Relaxed structures: Pnma Sb2S3(100) on Pm-3m LaAlO3(110)

1 cell of Sb2S3(100) on 2 of LaAlO3(110), with [010] along [001]; the film is strained by −1.7% and −4.8% in the plane and +3.1% along its normal. The learned potential PET-MAD placed the film on the substrate, for up to three pairs of terminations. DFT then relaxed up to 6 Å on each side of the interface, with the rest of the substrate held and the rest of the film rigid, and the same atoms of each slab alone.

The interface (14 Al, 14 La, 42 O, 24 S and 16 Sb atoms), relaxed in r2SCAN+rVV10:
110
Lattice="3.7748 0 0 0 10.6769 0 0 0 56" pbc="T T F"
O 1.888 4.324 6.945
O 1.888 9.662 6.945
O 0.001 2.528 7.846
O 0.001 7.867 7.846
La 0.001 5.275 7.91
La 0.001 10.613 7.91
Al 1.889 2.824 8.019
Al 1.889 8.163 8.019
O 1.889 1.278 9.154
O 1.889 6.617 9.154
O 1.887 3.895 9.471
O 1.887 9.234 9.471
O 0 0.019 10.63
Al 1.888 0.003 10.629
Al 1.888 5.342 10.629
O 0 5.357 10.63
La 3.773 2.647 10.655
La 3.773 7.986 10.655
O 1.888 1.38 11.923
O 1.888 6.718 11.923
O 1.89 4.064 12.038
O 1.89 9.403 12.038
La 0 0 13.306
O 0 2.669 13.306
Al 1.887 2.669 13.306
La 0 5.338 13.306
O 0 8.008 13.306
Al 1.887 8.008 13.306
O 1.887 1.335 14.64
O 1.887 4.004 14.64
O 1.887 6.673 14.64
O 1.887 9.342 14.64
O 0 0 15.975
Al 1.887 0 15.975
La 0 2.669 15.975
O 0 5.338 15.975
Al 1.887 5.338 15.975
La 0 8.008 15.975
O 1.887 1.335 17.309
O 1.887 4.004 17.309
O 1.887 6.673 17.309
O 1.887 9.342 17.309
La 0 0 18.644
O 0 2.669 18.644
Al 1.887 2.669 18.644
La 0 5.338 18.644
O 0 8.008 18.644
Al 1.887 8.008 18.644
O 1.885 4.062 19.927
O 1.888 9.415 19.904
O 1.886 6.723 20.033
O 1.889 1.401 20.065
O 0.001 0.026 21.315
La 0.003 2.598 21.335
Al 1.884 5.331 21.294
O 3.773 5.362 21.33
La 0.003 8.048 21.272
Al 1.89 0.003 21.374
O 1.885 9.18 22.435
O 1.893 3.935 22.545
O 1.879 6.566 22.811
O 1.888 1.25 22.855
La 3.747 5.319 23.887
Al 1.895 8.128 23.873
O 0.001 2.683 24.006
Al 1.892 2.781 23.96
O 0.005 7.823 24.037
La 0.036 10.651 24.365
O 1.917 9.509 24.993
O 1.82 4.313 25.146
S 2.003 1.577 26.362
Sb 0.599 3.527 26.927
S 0.082 9.492 27.351
S 2.07 5.087 28.366
Sb 1.973 10.639 28.551
S 0.181 2.362 29.328
Sb 0.203 7.106 29.365
S 2.035 8.533 30.396
Sb 2.048 3.83 30.57
S 0.161 5.679 31.356
S 2.08 0.483 32.392
Sb 0.195 9.452 33.066
S 0.188 3.164 33.34
S 2.082 7.725 34.299
Sb 2.076 1.911 34.513
Sb 0.195 5.565 35.11
S 0.188 10.464 35.337
S 2.083 4.337 36.3
Sb 2.077 8.723 36.581
S 0.188 7.011 37.232
S 2.075 1.675 38.297
Sb 0.186 3.38 38.97
S 0.189 9.662 39.242
S 2.072 5.112 40.205
Sb 2.076 0.236 40.412
Sb 0.185 7.259 41.029
S 0.19 2.37 41.244
S 2.072 8.498 42.203
Sb 2.076 4.107 42.478
S 0.19 5.817 43.146
S 2.076 0.47 44.164
Sb 0.19 9.385 44.876
S 0.19 3.227 45.191
S 2.082 7.722 46.124
Sb 2.077 1.859 46.263
Sb 0.19 5.382 47.143
S 0.19 10.486 47.092
S 2.077 4.217 48.335
Sb 2.076 8.701 48.378
S 0.189 7.09 49.154

The strained slab of Pnma Sb2S3(100) alone (24 S and 16 Sb atoms), relaxed in r2SCAN+rVV10:
40
Lattice="3.7748 0 0 0 10.6769 0 0 0 35.84" pbc="T T F"
S 2.063 1.742 6.517
Sb 0.175 3.358 7.312
S 0.175 9.539 7.332
Sb 2.063 0.051 8.507
S 2.063 5.126 8.601
Sb 0.175 7.22 9.44
S 0.176 2.363 9.55
S 2.063 8.573 10.509
Sb 2.064 4.043 10.82
S 0.176 5.807 11.525
S 2.063 0.488 12.541
Sb 0.179 9.457 13.215
S 0.172 3.168 13.489
S 2.066 7.73 14.448
Sb 2.059 1.915 14.661
Sb 0.179 5.569 15.259
S 0.171 10.469 15.486
S 2.067 4.341 16.448
Sb 2.061 8.728 16.73
S 0.172 7.015 17.381
S 2.059 1.679 18.445
Sb 0.17 3.384 19.119
S 0.173 9.666 19.391
S 2.055 5.117 20.353
Sb 2.06 0.24 20.561
Sb 0.169 7.264 21.178
S 0.174 2.374 21.393
S 2.055 8.503 22.352
Sb 2.06 4.111 22.627
S 0.174 5.821 23.295
S 2.06 0.474 24.312
Sb 0.174 9.39 25.025
S 0.174 3.231 25.339
S 2.065 7.727 26.273
Sb 2.061 1.863 26.412
S 0.174 10.49 27.241
Sb 0.174 5.387 27.292
S 2.061 4.222 28.484
Sb 2.059 8.705 28.527
S 0.172 7.095 29.303
